Relaxed surfaces of BeGeP2 (I-42d)

Miller indices refer to the conventional cell with roughly a = 5.2 Å, c = 10.2 Å. A slab's termination, or an adsorbate's site, needn't be the most stable one. Unless it was free, the lattice is the bulk crystal's, which may come from another functional.

A (110) slab (4 Be, 4 Ge and 8 P atoms), relaxed in r2SCAN:
16
Lattice="6.3621 0 0 -2.1371 5.9924 0 0 0 19.5862" pbc="T T F"
P 0.043 2.291 6.868
P 2.041 5.185 6.857
Ge 6.129 0.075 7.429
Be 1.946 3.15 7.437
P 3.19 2.116 8.79
Ge -0.998 2.944 8.837
Be 1.183 5.945 8.771
P -0.887 5.263 8.977
P 2.294 5.263 10.61
Ge 2.183 2.944 10.749
P 0.009 2.116 10.796
Be -1.998 5.945 10.815
Be 5.127 3.15 12.15
Ge 2.948 0.075 12.157
P 3.224 2.291 12.718
P -1.14 5.185 12.729

A (110) slab with CO added as an adsorbate (4 Be, 1 C, 4 Ge, 1 O and 8 P atoms), relaxed in r2SCAN with the first 8 atoms held:
18
Lattice="6.3621 0 0 -2.1371 5.9924 0 0 0 19.5862" pbc="T T F"
P 0.043 2.291 5.618
P 2.041 5.185 5.607
Ge 6.129 0.075 6.179
Be 1.946 3.15 6.187
P 3.19 2.116 7.54
Be 1.183 5.945 7.521
Ge -0.998 2.944 7.587
P -0.887 5.263 7.727
P 2.285 5.263 9.373
P 0.002 2.12 9.532
Ge 2.18 2.94 9.488
Be -1.998 5.95 9.545
Ge 2.928 0.065 10.924
Be 5.259 3.01 11.143
P 3.182 2.282 11.472
P -1.166 5.179 11.464
C -0.405 2.527 12.678
O -0.075 2.327 13.738

A (110) slab with CO added as an adsorbate (4 Be, 1 C, 4 Ge, 1 O and 8 P atoms), relaxed in r2SCAN with the first 8 atoms held:
18
Lattice="6.3621 0 0 -2.1371 5.9924 0 0 0 19.5862" pbc="T T F"
P 0.043 2.291 5.618
P 2.041 5.185 5.607
Ge 6.129 0.075 6.179
Be 1.946 3.15 6.187
P 3.19 2.116 7.54
Be 1.183 5.945 7.521
Ge -0.998 2.944 7.587
P -0.887 5.263 7.727
P 2.19 5.3 9.361
Be 4.231 5.968 9.41
P 0.057 2.129 9.54
Ge 2.265 2.975 9.527
Be 5.083 3.011 10.913
P -0.824 5.137 11.097
P 3.228 2.291 11.517
Ge 1.539 5.925 11.596
C -1.506 5.423 12.621
O -1.837 5.626 13.699

A (110) slab with CO added as an adsorbate (4 Be, 1 C, 4 Ge, 1 O and 8 P atoms), relaxed in r2SCAN with the first 8 atoms held:
18
Lattice="6.3621 0 0 -2.1371 5.9924 0 0 0 19.5862" pbc="T T F"
P 0.043 2.291 5.618
P 2.041 5.185 5.607
Ge 6.129 0.075 6.179
Be 1.946 3.15 6.187
P 3.19 2.116 7.54
Be 1.183 5.945 7.521
Ge -0.998 2.944 7.587
P -0.887 5.263 7.727
P 2.278 5.275 9.319
P 0.012 2.114 9.549
Ge 2.181 2.956 9.488
Be -2.011 5.927 9.562
Be 5.147 3.175 10.898
Ge 3.032 0.065 10.997
P 3.239 2.341 11.465
P -1.149 5.2 11.46
C 1.94 5.432 12.819
O 2.118 5.234 13.913

A (110) slab with CO added as an adsorbate (4 Be, 1 C, 4 Ge, 1 O and 8 P atoms), relaxed in r2SCAN with the first 8 atoms held:
18
Lattice="6.3621 0 0 -2.1371 5.9924 0 0 0 19.5862" pbc="T T F"
P 0.043 2.291 5.618
P 2.041 5.185 5.607
Ge 6.129 0.075 6.179
Be 1.946 3.15 6.187
P 3.19 2.116 7.54
Be 1.183 5.945 7.521
Ge -0.998 2.944 7.587
P -0.887 5.263 7.727
P 2.175 5.276 9.387
Be 4.222 5.971 9.391
P 0.07 2.147 9.483
Ge 2.299 2.944 9.545
Be 5.26 2.294 11.236
P -1.029 5.066 11.303
P 3.207 2.205 11.556
Ge 1.359 5.822 11.594
C 0.406 0.392 11.938
O -0.188 1.37 12.322
